Relaxed structures: P-3m1 ZrS2(0001) on Fd-3m C(100)

5 cells of ZrS2(0001) on 9 of C(100), with [11-20] along [001]; the film is strained by +0.6% and −3.2% in the plane and +1.2% along its normal. The learned potential PET-MAD placed the film on the substrate, for up to three pairs of terminations. DFT then relaxed up to 6 Å on each side of the interface, with the rest of the substrate held and the rest of the film rigid, and the same atoms of each slab alone.

The interface (144 C, 18 H, 40 S and 20 Zr atoms), relaxed in r2SCAN+rVV10:
222
Lattice="2.5165 2.5165 0 -12.5823 10.0658 0 0 0 50.4" pbc="T T F"
H -0.246 1.26 7.107
H -2.762 3.776 7.107
H -0.246 3.776 7.107
H -7.795 6.293 7.107
H -5.279 6.293 7.107
H -2.762 6.293 7.107
H -10.312 8.809 7.107
H -7.795 8.809 7.107
H -10.311 11.325 7.107
H -1.362 1.256 7.872
H 1.154 1.256 7.872
H -3.878 3.772 7.872
H -1.362 3.772 7.872
H -6.395 6.288 7.872
H -3.878 6.288 7.872
H -8.911 8.805 7.872
H -6.395 8.805 7.872
H -8.911 11.321 7.872
C 0.148 1.259 8.124
C -2.368 3.775 8.124
C 0.148 3.775 8.124
C -7.401 6.292 8.124
C -4.884 6.292 8.124
C -2.368 6.292 8.124
C -9.917 8.808 8.124
C -7.401 8.808 8.124
C -9.917 11.325 8.124
C -2.522 2.517 8.959
C -0.005 2.517 8.959
C 2.511 2.517 8.959
C -5.038 5.034 8.959
C -2.522 5.034 8.959
C -7.554 7.55 8.959
C -5.038 7.55 8.959
C -10.071 10.066 8.959
C -7.554 10.066 8.959
C -1.26 2.517 9.858
C 1.256 2.517 9.858
C -3.776 5.033 9.858
C -1.26 5.033 9.858
C -8.809 7.55 9.858
C -6.293 7.55 9.858
C -3.776 7.55 9.858
C -11.326 10.066 9.858
C -8.809 10.066 9.858
C -1.258 1.258 10.741
C 1.259 1.258 10.741
C -3.774 3.775 10.741
C -1.258 3.775 10.741
C -6.291 6.291 10.741
C -3.774 6.291 10.741
C -8.807 8.807 10.741
C -6.291 8.807 10.741
C -8.807 11.324 10.741
C 0 1.258 11.629
C -2.517 3.774 11.629
C 0 3.774 11.629
C -7.55 6.291 11.629
C -5.033 6.291 11.629
C -2.517 6.291 11.629
C -10.066 8.807 11.629
C -7.55 8.807 11.629
C -10.066 11.324 11.629
C 0 0 12.515
C -2.517 2.517 12.515
C 0 2.517 12.515
C -5.033 5.033 12.515
C -2.517 5.033 12.515
C -7.549 7.549 12.515
C -5.033 7.549 12.515
C -10.066 10.066 12.515
C -7.549 10.066 12.515
C -1.258 2.517 13.405
C 1.258 2.516 13.405
C -6.291 5.033 13.405
C -3.775 5.033 13.405
C -1.258 5.033 13.405
C -8.808 7.549 13.405
C -6.291 7.549 13.405
C -11.324 10.066 13.405
C -8.808 10.066 13.405
C -1.258 1.258 14.294
C 1.258 1.258 14.294
C -3.775 3.775 14.294
C -1.258 3.775 14.294
C -6.291 6.291 14.294
C -3.775 6.291 14.294
C -8.808 8.808 14.294
C -6.291 8.808 14.294
C -8.808 11.324 14.294
C 0 1.258 15.184
C -2.516 3.775 15.184
C 0 3.775 15.184
C -7.549 6.291 15.184
C -5.033 6.291 15.184
C -2.517 6.291 15.184
C -10.066 8.808 15.184
C -7.549 8.808 15.184
C -10.066 11.324 15.184
C 0 0 16.074
C -2.517 2.517 16.074
C 0 2.517 16.074
C -5.033 5.033 16.074
C -2.517 5.033 16.074
C -7.549 7.549 16.074
C -5.033 7.549 16.074
C -10.066 10.066 16.074
C -7.549 10.066 16.074
C -1.258 2.517 16.964
C 1.258 2.516 16.964
C -6.291 5.033 16.964
C -3.775 5.033 16.964
C -1.258 5.033 16.964
C -8.808 7.549 16.964
C -6.291 7.549 16.964
C -11.324 10.066 16.964
C -8.808 10.066 16.964
C -1.264 3.776 17.848
C -6.296 6.287 17.849
C -8.803 8.812 17.844
C -6.28 8.81 17.843
C -1.268 1.247 17.859
C -3.791 3.776 17.853
C -3.774 6.289 17.854
C -11.321 11.321 17.862
C -8.794 11.336 17.865
C -0.002 1.236 18.75
C -2.535 3.774 18.718
C -7.545 6.288 18.75
C -5.035 6.288 18.721
C -7.539 8.818 18.703
C -0.016 3.769 18.752
C -2.529 6.289 18.769
C -10.046 8.821 18.76
C -10.051 11.341 18.761
C -0.03 2.456 19.615
C -2.543 2.576 19.622
C -2.535 4.969 19.639
C -5.048 5.095 19.644
C -5.039 7.479 19.631
C -7.535 7.617 19.596
C -7.523 10.02 19.615
C -10.028 10.127 19.649
C -12.573 10.062 19.685
C -1.286 2.52 20.515
C -1.281 5.013 20.544
C -8.78 7.547 20.488
C -6.304 7.553 20.522
C 1.205 2.482 20.566
C -3.794 5.034 20.564
C -6.309 5.056 20.557
C -11.248 10.102 20.614
C -8.75 10.064 20.557
C 0.799 3.773 21.27
C -9.129 8.782 21.335
C -5.856 8.816 21.271
C -4.197 3.756 21.355
C -0.865 3.758 21.377
C -6.796 6.32 21.359
C -3.394 6.308 21.368
C -10.837 8.806 21.384
C 1.249 1.275 21.481
S -1.264 1.324 22.976
S -3.59 3.578 23.033
S -4.106 6.522 23.027
S -8.319 8.52 22.957
S -8.812 11.485 23.133
Zr -5.713 8.484 23.447
Zr 1.205 1.398 23.747
Zr -1.167 3.687 23.958
Zr -4.879 4.765 24.84
Zr -9.361 9.535 25.041
S -6.375 6.618 25.232
S -1.852 1.776 25.603
S -11.926 9.626 25.703
S -6.955 9.666 25.739
S -2.675 5.073 25.89
S 2.01 2.908 28.716
S -1.513 3.914 28.716
S -5.036 4.921 28.716
S -6.043 8.444 28.716
S -9.566 9.45 28.716
Zr -2.007 1.89 30.181
Zr -3.013 5.413 30.181
Zr -6.536 6.42 30.181
Zr -7.543 9.943 30.181
Zr -11.066 10.95 30.181
S 0.016 2.383 31.645
S -3.506 3.389 31.645
S -4.513 6.913 31.645
S -8.036 7.919 31.645
S -9.043 11.442 31.645
S 2.01 2.908 34.644
S -1.513 3.914 34.644
S -5.036 4.921 34.644
S -6.043 8.444 34.644
S -9.566 9.45 34.644
Zr -2.007 1.89 36.109
Zr -3.013 5.413 36.109
Zr -6.536 6.42 36.109
Zr -7.543 9.943 36.109
Zr -11.066 10.95 36.109
S 0.016 2.383 37.573
S -3.506 3.389 37.573
S -4.513 6.913 37.573
S -8.036 7.919 37.573
S -9.043 11.442 37.573
S 2.04 2.877 40.488
S -1.483 3.883 40.488
S -5.006 4.89 40.488
S -6.013 8.413 40.488
S -9.536 9.42 40.488
Zr -1.978 1.85 41.944
Zr -2.985 5.373 41.944
Zr -6.508 6.379 41.944
Zr -7.515 9.902 41.944
Zr -11.038 10.909 41.944
S 0.051 2.344 43.407
S -3.472 3.35 43.407
S -4.479 6.874 43.407
S -8.002 7.88 43.407
S -9.009 11.403 43.407

The strained slab of P-3m1 ZrS2(0001) alone (40 S and 20 Zr atoms), relaxed in r2SCAN+rVV10:
60
Lattice="2.5165 2.5165 0 -12.5823 10.0658 0 0 0 33.6" pbc="T T F"
S 1.835 2.889 6.533
S -1.688 3.896 6.533
S -5.211 4.902 6.533
S -6.218 8.425 6.533
S -9.741 9.432 6.533
Zr -2.176 1.867 7.998
Zr -3.182 5.39 7.998
Zr -6.705 6.397 7.998
Zr -7.712 9.92 7.998
Zr -11.235 10.926 7.998
S -0.153 2.361 9.46
S -3.676 3.367 9.46
S -4.682 6.89 9.46
S -8.206 7.897 9.46
S -9.212 11.42 9.46
S 1.879 2.845 12.376
S -1.644 3.852 12.376
S -5.168 4.858 12.376
S -6.174 8.381 12.376
S -9.697 9.388 12.376
Zr -2.138 1.828 13.841
Zr -3.144 5.351 13.841
Zr -6.667 6.357 13.841
Zr -7.674 9.88 13.841
Zr -11.197 10.887 13.841
S -0.115 2.32 15.305
S -3.638 3.327 15.305
S -4.644 6.85 15.305
S -8.167 7.856 15.305
S -9.174 11.38 15.305
S 1.879 2.845 18.304
S -1.644 3.852 18.304
S -5.168 4.858 18.304
S -6.174 8.381 18.304
S -9.697 9.388 18.304
Zr -2.138 1.828 19.769
Zr -3.144 5.351 19.769
Zr -6.667 6.357 19.769
Zr -7.674 9.88 19.769
Zr -11.197 10.887 19.769
S -0.115 2.32 21.233
S -3.638 3.327 21.233
S -4.644 6.85 21.233
S -8.167 7.856 21.233
S -9.174 11.38 21.233
S 1.909 2.814 24.148
S -1.614 3.821 24.148
S -5.137 4.827 24.148
S -6.144 8.351 24.148
S -9.667 9.357 24.148
Zr -2.109 1.787 25.604
Zr -3.116 5.31 25.604
Zr -6.639 6.317 25.604
Zr -7.646 9.84 25.604
Zr -11.169 10.847 25.604
S -0.08 2.281 27.067
S -3.604 3.288 27.067
S -4.61 6.811 27.067
S -8.133 7.818 27.067
S -9.14 11.341 27.067
